Relaxed structures from a DFT study of tetramethylethylenediamine adsorbed on α-cristobalite SiO2(101) with 4.9 single silanols per nm²

They can include metastable forms and reference structures, such as a clean host or a free molecule. Learned potentials proposed many of the starting structures, and made any amorphous part.

A slab (C6H32N2O64Si32), relaxed in r2SCAN+rVV10 with the first 40 atoms held:
136
Lattice="12.8567 0 0 -2.0524 12.6918 0 0 0 32" pbc="T T F"
H 7.08 2.814 5
H 3.353 5.987 5
H -0.375 9.16 5
H 8.755 12.333 5
H 1.73 0.184 5.474
H 10.859 3.357 5.474
H 7.132 6.53 5.474
H 3.405 9.703 5.474
O 5.86 1.102 6.332
O 2.133 4.275 6.332
O 11.262 7.448 6.332
O 7.535 10.621 6.332
Si 6.589 2.542 6.355
Si 2.862 5.715 6.355
Si -0.866 8.888 6.355
Si 8.264 12.061 6.355
Si 2.254 0.294 6.843
O 9.267 0.518 6.773
Si 11.383 3.467 6.843
O 5.539 3.691 6.773
Si 7.656 6.64 6.843
O 1.812 6.864 6.773
Si 3.929 9.813 6.843
O 10.941 10.037 6.773
O 0 2.816 6.898
O 9.129 5.989 6.898
O 5.402 9.162 6.898
O 1.675 12.335 6.898
Si 5.232 0.017 7.345
O 2.383 1.84 7.29
Si 1.505 3.19 7.345
O 11.512 5.013 7.29
Si 10.634 6.363 7.345
O 7.785 8.186 7.29
Si 6.907 9.536 7.345
O 4.058 11.358 7.29
O 7.806 2.577 7.414
O 4.078 5.75 7.414
O 0.351 8.923 7.414
O 9.48 12.096 7.414
Si 1.646 8.066 7.845
Si 9.103 1.719 7.861
O 10.409 2.67 7.865
Si 5.375 4.896 7.855
O 6.684 5.841 7.865
O 2.954 9.015 7.865
Si 10.78 11.237 7.851
O -0.775 12.194 7.863
O 5.274 0.651 8.828
O 1.51 3.815 8.835
O 10.686 6.976 8.831
O 6.98 10.158 8.829
O 1.397 7.496 9.332
O 10.599 10.654 9.346
O 8.896 1.182 9.374
O 5.144 4.372 9.368
O 5.532 8.457 10.205
O 1.753 11.66 10.207
Si 4.608 0.373 10.265
O 0.066 2.168 10.287
Si 0.863 3.578 10.292
O 9.235 5.315 10.278
Si 10.03 6.73 10.276
Si 6.319 9.87 10.267
O 3.602 1.582 10.623
O 9.01 7.944 10.57
O 5.282 11.075 10.567
O -0.135 4.791 10.657
Si 1.945 7.688 10.839
Si 9.36 1.347 10.921
Si 5.639 4.543 10.901
Si 11.071 10.865 10.881
O 3.41 7.033 10.956
O 10.837 0.737 11.127
O 7.113 3.915 11.056
O -0.308 10.256 11.128
O 2.088 9.251 11.236
Si 4.915 7.481 11.347
Si 1.241 10.621 11.347
O -1.683 12.431 11.256
O 5.759 0.333 11.404
Si 12.381 1.109 11.395
O 9.438 2.895 11.385
O 2.044 3.566 11.398
Si 8.642 4.301 11.401
O 5.745 6.085 11.392
O 11.181 6.748 11.409
O 7.454 9.875 11.419
Si 5.038 12.164 11.736
Si 3.361 2.707 11.762
Si -0.332 5.931 11.799
O 0.933 6.935 11.844
Si 8.799 9.022 11.761
O 10.029 10.081 11.833
O 8.333 0.502 11.853
O 4.62 3.72 11.856
O 4.985 8.308 12.734
O 1.473 11.311 12.813
O 12.529 1.732 12.888
O 8.827 4.967 12.875
H 8.759 5.929 12.959
H 4.859 10.381 13.03
O 8.657 8.173 13.122
H 2.388 11.297 13.125
O 4.755 11.345 13.123
H 0.562 1.962 13.182
O 3.058 1.987 13.191
H 3.278 1.051 13.256
O -0.45 5.297 13.284
H 11.661 4.71 13.443
H 5.019 7.798 13.632
H 8.431 8.661 13.991
H 5.895 5.334 14.22
H 7.452 11.116 14.255
H 4.132 5.39 14.36
H 6.01 9.444 14.789
H 9.124 11.1 14.843
C 5.068 5.654 14.854
H 7.193 7.065 14.945
N 5.129 7.104 15.044
C 8.094 10.849 15.096
H 3.077 7.266 15.405
N 7.995 9.411 15.351
C 6.43 7.5 15.594
C 6.605 9.021 15.6
H 5.125 5.117 15.811
C 4.015 7.567 15.87
H 4.027 8.654 15.944
H 7.79 11.44 15.971
H 9.903 9.3 16.194
C 8.882 9.009 16.439
H 6.246 9.465 16.541
H 6.56 7.075 16.601
H 8.857 7.927 16.562
H 4.061 7.143 16.884
H 8.596 9.483 17.39

A slab (C6H32N2O64Si32), relaxed in r2SCAN+rVV10 with the first 40 atoms held:
136
Lattice="12.8567 0 0 -2.0524 12.6918 0 0 0 32" pbc="T T F"
H 7.08 2.814 5
H 3.353 5.987 5
H -0.375 9.16 5
H 8.755 12.333 5
H 1.73 0.184 5.474
H 10.859 3.357 5.474
H 7.132 6.53 5.474
H 3.405 9.703 5.474
O 5.86 1.102 6.332
O 2.133 4.275 6.332
O 11.262 7.448 6.332
O 7.535 10.621 6.332
Si 6.589 2.542 6.355
Si 2.862 5.715 6.355
Si -0.866 8.888 6.355
Si 8.264 12.061 6.355
Si 2.254 0.294 6.843
O 9.267 0.518 6.773
Si 11.383 3.467 6.843
O 5.539 3.691 6.773
Si 7.656 6.64 6.843
O 1.812 6.864 6.773
Si 3.929 9.813 6.843
O 10.941 10.037 6.773
O 0 2.816 6.898
O 9.129 5.989 6.898
O 5.402 9.162 6.898
O 1.675 12.335 6.898
Si 5.232 0.017 7.345
O 2.383 1.84 7.29
Si 1.505 3.19 7.345
O 11.512 5.013 7.29
Si 10.634 6.363 7.345
O 7.785 8.186 7.29
Si 6.907 9.536 7.345
O 4.058 11.358 7.29
O 7.806 2.577 7.414
O 4.078 5.75 7.414
O 0.351 8.923 7.414
O 9.48 12.096 7.414
Si 9.105 1.721 7.839
Si 5.377 4.891 7.848
O 10.407 2.675 7.865
O 6.679 5.847 7.864
Si 1.651 8.065 7.853
O 2.954 9.02 7.863
Si 10.781 11.238 7.853
O -0.775 12.195 7.863
O 5.273 0.663 8.819
O 1.514 3.82 8.834
O 10.662 6.998 8.825
O 6.902 10.169 8.835
O 8.903 1.122 9.32
O 5.184 4.291 9.334
O 1.468 7.496 9.354
O 10.602 10.664 9.354
O 1.766 11.677 10.212
Si 4.605 0.401 10.257
O 0.074 2.204 10.317
Si 0.879 3.61 10.301
O 9.207 5.386 10.308
Si 10.021 6.783 10.284
O 5.534 8.513 10.332
Si 6.28 9.948 10.308
O 3.576 1.601 10.59
O -0.112 4.834 10.649
O 9.02 8.009 10.604
O 5.26 11.143 10.678
Si 9.412 1.361 10.831
Si 5.698 4.487 10.855
Si 1.982 7.703 10.878
Si -1.755 10.888 10.881
O 10.863 0.692 11.061
O 7.166 3.849 11.069
O 3.444 7.059 11.086
O -0.286 10.266 11.116
O 9.57 2.925 11.187
O 5.825 6.05 11.23
O 2.11 9.271 11.248
O -1.64 12.456 11.244
O 5.747 0.409 11.397
Si 12.388 1.112 11.384
O 2.063 3.594 11.405
Si 8.701 4.279 11.374
O 11.191 6.807 11.395
Si 4.983 7.421 11.401
O 7.475 9.992 11.403
Si 1.263 10.638 11.354
Si 3.378 2.718 11.747
O 8.351 0.646 11.813
O 4.658 3.71 11.825
Si -0.335 5.968 11.793
Si 8.79 9.124 11.753
Si 5.048 12.3 11.802
O 0.94 6.955 11.858
O 10.058 10.124 11.856
O 1.475 11.338 12.816
O 12.443 1.696 12.898
O 8.932 4.881 12.859
O 5.122 7.979 12.916
H 3.297 1.044 13.218
H 0.432 2.022 13.225
O 3.121 1.992 13.18
H 5.997 8.27 13.196
O 8.468 8.398 13.179
H 2.354 11.245 13.204
O -0.541 5.316 13.262
H 8.845 7.519 13.305
O 4.864 11.714 13.287
H 11.44 4.941 13.405
H 8.185 12.249 13.391
H 8.552 4.311 13.617
H 5.947 3.765 13.937
H 5.566 12.061 13.94
H 9.539 1.651 13.966
H 7.094 1.815 14.07
H 7.841 10.869 14.447
C 7.993 11.949 14.42
H 6.557 5.256 14.673
C 6.47 4.176 14.8
C 9.021 1.388 14.89
C 7.686 2.119 14.937
N 7.809 3.584 14.894
N 6.785 12.62 14.911
H 8.873 12.198 15.031
H 9.674 1.683 15.725
H 5.875 3.971 15.701
H 7.117 1.832 15.836
H 8.5 5.207 16.009
H 9.542 3.785 16.079
C 8.506 4.118 16.063
H 6.302 11.058 16.213
C 6.46 12.136 16.252
H 5.543 12.599 16.614
H 8.017 3.813 17.001
H 7.27 12.348 16.966

A slab (C6H32N2O64Si32), relaxed in r2SCAN+rVV10 with the first 40 atoms held:
136
Lattice="12.8567 0 0 -2.0524 12.6918 0 0 0 32" pbc="T T F"
H 7.08 2.814 5
H 3.353 5.987 5
H -0.375 9.16 5
H 8.755 12.333 5
H 1.73 0.184 5.474
H 10.859 3.357 5.474
H 7.132 6.53 5.474
H 3.405 9.703 5.474
O 5.86 1.102 6.332
O 2.133 4.275 6.332
O 11.262 7.448 6.332
O 7.535 10.621 6.332
Si 6.589 2.542 6.355
Si 2.862 5.715 6.355
Si -0.866 8.888 6.355
Si 8.264 12.061 6.355
Si 2.254 0.294 6.843
O 9.267 0.518 6.773
Si 11.383 3.467 6.843
O 5.539 3.691 6.773
Si 7.656 6.64 6.843
O 1.812 6.864 6.773
Si 3.929 9.813 6.843
O 10.941 10.037 6.773
O 0 2.816 6.898
O 9.129 5.989 6.898
O 5.402 9.162 6.898
O 1.675 12.335 6.898
Si 5.232 0.017 7.345
O 2.383 1.84 7.29
Si 1.505 3.19 7.345
O 11.512 5.013 7.29
Si 10.634 6.363 7.345
O 7.785 8.186 7.29
Si 6.907 9.536 7.345
O 4.058 11.358 7.29
O 7.806 2.577 7.414
O 4.078 5.75 7.414
O 0.351 8.923 7.414
O 9.48 12.096 7.414
Si 9.106 1.721 7.846
Si 5.373 4.893 7.844
O 10.408 2.674 7.866
O 6.681 5.842 7.865
Si 1.652 8.064 7.852
O 2.953 9.023 7.862
Si 10.777 11.237 7.856
O -0.774 12.189 7.865
O 5.243 0.642 8.837
O 1.538 3.82 8.826
O 10.689 6.981 8.835
O 6.947 10.18 8.824
O 8.907 1.143 9.343
O 5.125 4.322 9.331
O 1.484 7.485 9.35
O 10.561 10.676 9.358
O 5.508 8.498 10.222
Si 4.596 0.415 10.297
O 0.122 2.152 10.281
Si 0.896 3.575 10.281
O 9.23 5.344 10.272
Si 10.049 6.737 10.292
Si 6.29 9.914 10.266
O 1.745 11.7 10.297
O -0.126 4.78 10.607
O 9.035 7.958 10.604
O 5.271 11.116 10.62
O 3.605 1.635 10.657
Si 5.681 4.514 10.835
Si 9.402 1.362 10.864
O 7.139 3.843 10.949
Si 1.964 7.703 10.883
Si 11.057 10.865 10.89
O 10.869 0.739 11.102
O 3.442 7.097 11.13
O -0.333 10.224 11.077
O 5.832 6.076 11.227
O 2.07 9.272 11.249
O 9.504 2.919 11.275
O -1.685 12.419 11.304
O 5.775 0.402 11.411
Si 12.418 1.127 11.406
O 2.065 3.61 11.395
Si 8.643 4.293 11.353
O 11.195 6.734 11.432
Si 4.994 7.451 11.355
O 7.446 9.918 11.399
Si 1.197 10.625 11.385
O 8.36 0.579 11.834
Si 3.394 2.778 11.794
O 4.672 3.766 11.848
Si -0.321 5.886 11.78
O 0.919 6.925 11.832
Si 8.773 9.059 11.755
Si 5.053 12.246 11.757
O 10.02 10.083 11.863
O -0.202 1.836 12.84
O 8.722 4.978 12.811
O 5.237 8.13 12.822
O 1.287 11.241 12.883
H 6.157 8.123 13.123
H -0.331 4.189 13.199
O -0.483 5.142 13.211
H 8.761 7.402 13.249
O 8.43 8.306 13.162
H 2.147 11.536 13.201
O 4.823 11.55 13.21
O 3.243 2.146 13.278
H 4.965 10.597 13.262
H 2.398 1.72 13.456
H 10.114 2.506 13.495
H 8.03 12.635 13.493
H 8.473 4.373 13.591
H 12.119 1.532 13.665
H 6.396 2.589 13.814
H 8.214 1.426 14.492
H 6.042 4.17 14.514
H 9.244 11.864 14.524
C 8.448 12.61 14.498
C 10.15 2.351 14.575
C 6.549 3.22 14.69
N 11.064 1.228 14.838
N 7.981 3.459 14.885
H 10.612 3.247 14.995
C 8.716 2.199 15.075
H 7.659 12.299 15.195
H 6.09 2.733 15.561
H 7.717 5.333 15.778
C 8.202 4.381 15.996
H 8.678 1.889 16.131
H 9.268 4.565 16.127
C 11.601 1.235 16.194
H 12.341 0.44 16.289
H 12.091 2.19 16.389
H 7.793 3.985 16.937
H 10.826 1.072 16.956

A slab (C6H32N2O64Si32), relaxed in r2SCAN+rVV10 with the first 40 atoms held:
136
Lattice="12.8567 0 0 -2.0524 12.6918 0 0 0 32" pbc="T T F"
H 7.08 2.814 5
H 3.353 5.987 5
H -0.375 9.16 5
H 8.755 12.333 5
H 1.73 0.184 5.474
H 10.859 3.357 5.474
H 7.132 6.53 5.474
H 3.405 9.703 5.474
O 5.86 1.102 6.332
O 2.133 4.275 6.332
O 11.262 7.448 6.332
O 7.535 10.621 6.332
Si 6.589 2.542 6.355
Si 2.862 5.715 6.355
Si -0.866 8.888 6.355
Si 8.264 12.061 6.355
Si 2.254 0.294 6.843
O 9.267 0.518 6.773
Si 11.383 3.467 6.843
O 5.539 3.691 6.773
Si 7.656 6.64 6.843
O 1.812 6.864 6.773
Si 3.929 9.813 6.843
O 10.941 10.037 6.773
O 0 2.816 6.898
O 9.129 5.989 6.898
O 5.402 9.162 6.898
O 1.675 12.335 6.898
Si 5.232 0.017 7.345
O 2.383 1.84 7.29
Si 1.505 3.19 7.345
O 11.512 5.013 7.29
Si 10.634 6.363 7.345
O 7.785 8.186 7.29
Si 6.907 9.536 7.345
O 4.058 11.358 7.29
O 7.806 2.577 7.414
O 4.078 5.75 7.414
O 0.351 8.923 7.414
O 9.48 12.096 7.414
Si 9.105 1.721 7.839
Si 5.377 4.891 7.848
O 10.407 2.675 7.865
O 6.679 5.847 7.864
Si 1.651 8.065 7.854
O 2.954 9.02 7.863
Si 10.781 11.238 7.853
O -0.775 12.195 7.863
O 5.273 0.663 8.82
O 1.514 3.819 8.834
O 10.661 6.997 8.825
O 6.904 10.17 8.835
O 8.903 1.12 9.319
O 5.186 4.29 9.334
O 1.467 7.495 9.354
O 10.601 10.665 9.355
O 1.765 11.677 10.212
Si 4.604 0.401 10.258
O 0.072 2.205 10.317
Si 0.878 3.61 10.301
O 9.207 5.388 10.312
Si 10.02 6.784 10.284
O 5.533 8.514 10.33
Si 6.279 9.949 10.307
O 3.576 1.601 10.591
O -0.112 4.835 10.649
O 9.02 8.01 10.605
O 5.259 11.144 10.675
Si 9.412 1.359 10.83
Si 5.698 4.488 10.855
Si 1.982 7.702 10.878
Si -1.755 10.889 10.881
O 10.863 0.69 11.061
O 7.166 3.849 11.073
O 3.444 7.059 11.085
O -0.287 10.266 11.117
O 9.57 2.924 11.184
O 5.825 6.051 11.229
O 2.108 9.271 11.248
O -1.639 12.457 11.244
O 5.746 0.407 11.398
Si 12.387 1.112 11.384
O 2.061 3.593 11.406
Si 8.702 4.277 11.376
O 11.192 6.809 11.394
Si 4.983 7.422 11.399
O 7.473 9.993 11.403
Si 1.262 10.638 11.354
Si 3.378 2.719 11.747
O 8.351 0.645 11.812
O 4.656 3.712 11.825
Si -0.335 5.969 11.793
Si 8.79 9.126 11.753
Si 5.048 12.299 11.801
O 0.94 6.954 11.859
O 10.057 10.126 11.856
O 1.474 11.337 12.816
O 12.44 1.697 12.898
O 8.936 4.874 12.863
O 5.121 7.981 12.914
H 3.294 1.045 13.219
H 0.426 2.031 13.223
O 3.123 1.993 13.181
H 5.996 8.272 13.194
O 8.468 8.401 13.18
H 2.352 11.242 13.206
O -0.544 5.315 13.26
H 8.85 7.526 13.311
O 4.866 11.711 13.285
H 11.434 4.945 13.402
H 8.193 12.23 13.377
H 8.562 4.298 13.618
H 5.958 3.744 13.942
H 5.575 12.048 13.936
H 9.551 1.632 13.959
H 7.106 1.795 14.072
H 7.856 10.849 14.435
C 8.007 11.929 14.407
H 6.568 5.234 14.68
C 6.483 4.153 14.805
C 9.036 1.367 14.884
C 7.701 2.098 14.937
N 7.823 3.563 14.895
N 6.8 12.599 14.904
H 8.889 12.179 15.013
H 9.692 1.662 15.717
H 5.889 3.946 15.706
H 7.136 1.81 15.838
H 8.517 5.185 16.011
H 9.558 3.763 16.078
C 8.522 4.096 16.064
H 6.323 11.035 16.205
C 6.482 12.112 16.246
H 5.568 12.575 16.613
H 8.035 3.791 17.002
H 7.296 12.322 16.955
